Relaxed surfaces of Pt2SeSiP2 (Pca21)

Miller indices refer to the conventional cell with roughly a = 5.8 Å, b = 11.6 Å, c = 5.8 Å. A slab's termination, or an adsorbate's site, needn't be the most stable one. Unless it was free, the lattice is the bulk crystal's, which may come from another functional.

A (010) slab with NH3 added as an adsorbate (H3NP16Pt16Se8Si8), relaxed in r2SCAN+rVV10 with the first 24 atoms held:
52
Lattice="5.8001 5.8283 0 -5.8001 5.8283 0 0 0 24.3371" pbc="T T F"
Se 0.554 3.468 5.692
Se -2.346 5.275 5.692
Se 3.454 5.275 5.692
Se 0.554 9.296 5.692
Pt 2.825 2.887 6.728
Pt -0.075 5.856 6.728
Pt 5.725 5.856 6.728
Pt 2.825 8.715 6.728
Si -0.707 2.281 7.25
Si -3.607 6.462 7.25
Si 2.193 6.462 7.25
Si -0.707 8.109 7.25
P 2.295 3.519 8.87
P -0.605 5.224 8.87
P 5.195 5.224 8.87
P 2.295 9.347 8.87
Pt 0.04 2.931 9.458
Pt -2.86 5.812 9.458
Pt 2.94 5.812 9.458
Pt 0.04 8.759 9.458
P -2.207 2.241 10.083
P -5.107 6.501 10.083
P 0.693 6.501 10.083
P -2.207 8.069 10.083
P 0.699 3.595 11.749
P -2.201 5.148 11.742
P 0.696 9.421 11.742
P 3.582 5.166 11.755
Pt -2.862 2.892 12.37
Pt -5.763 5.847 12.376
Pt 0.048 5.851 12.373
Pt -2.855 8.727 12.377
P -3.508 6.433 12.946
P -0.61 8.13 12.942
P -0.611 2.303 12.952
P 2.298 6.434 13.031
Si 2.177 9.382 14.549
Si 2.21 3.531 14.594
Si -0.709 5.18 14.558
Si 5.105 5.174 14.577
Pt -0.067 2.942 15.101
Pt -2.973 5.776 15.091
Pt -0.072 8.749 15.094
Pt 2.851 5.775 15.19
Se -2.355 2.413 16.117
Se -5.229 6.372 16.139
Se 0.52 6.381 16.122
Se -2.326 8.083 16.107
N 3.327 5.27 17.284
H 3.175 4.282 17.484
H 4.303 5.495 17.474
H 2.741 5.831 17.894

A (010) slab with NH3 added as an adsorbate (H3NP16Pt16Se8Si8), relaxed in HSE06+D4 with the first 24 atoms held:
52
Lattice="5.8001 5.8283 0 -5.8001 5.8283 0 0 0 24.3371" pbc="T T F"
Se 0.554 3.468 5.692
Se -2.346 5.275 5.692
Se 3.454 5.275 5.692
Se 0.554 9.296 5.692
Pt 2.825 2.887 6.728
Pt -0.075 5.856 6.728
Pt 5.725 5.856 6.728
Pt 2.825 8.715 6.728
Si -0.707 2.281 7.25
Si -3.607 6.462 7.25
Si 2.193 6.462 7.25
Si -0.707 8.109 7.25
P 2.295 3.519 8.87
P -0.605 5.224 8.87
P 5.195 5.224 8.87
P 2.295 9.347 8.87
Pt 0.04 2.931 9.458
Pt -2.86 5.812 9.458
Pt 2.94 5.812 9.458
Pt 0.04 8.759 9.458
P -2.207 2.241 10.083
P -5.107 6.501 10.083
P 0.693 6.501 10.083
P -2.207 8.069 10.083
P 0.693 3.602 11.718
P -2.208 5.143 11.711
P 3.573 5.163 11.724
P 0.688 9.427 11.711
Pt -2.874 2.894 12.318
Pt -5.775 5.846 12.327
Pt 0.036 5.851 12.322
Pt -2.867 8.728 12.328
P -0.627 2.303 12.894
P -3.523 6.432 12.89
P -0.625 8.129 12.884
P 2.282 6.439 12.972
Si 2.185 3.541 14.514
Si -0.735 5.164 14.475
Si 5.075 5.157 14.496
Si 2.148 9.389 14.465
Pt -0.087 2.927 15.035
Pt -2.995 5.778 15.027
Pt -0.093 8.736 15.027
Pt 2.83 5.779 15.122
Se -2.367 2.39 15.996
Se -5.248 6.378 16.028
Se 0.51 6.384 16.011
Se -2.341 8.075 15.997
N 3.306 5.252 17.18
H 3.268 4.246 17.337
H 4.243 5.577 17.405
H 2.642 5.709 17.795
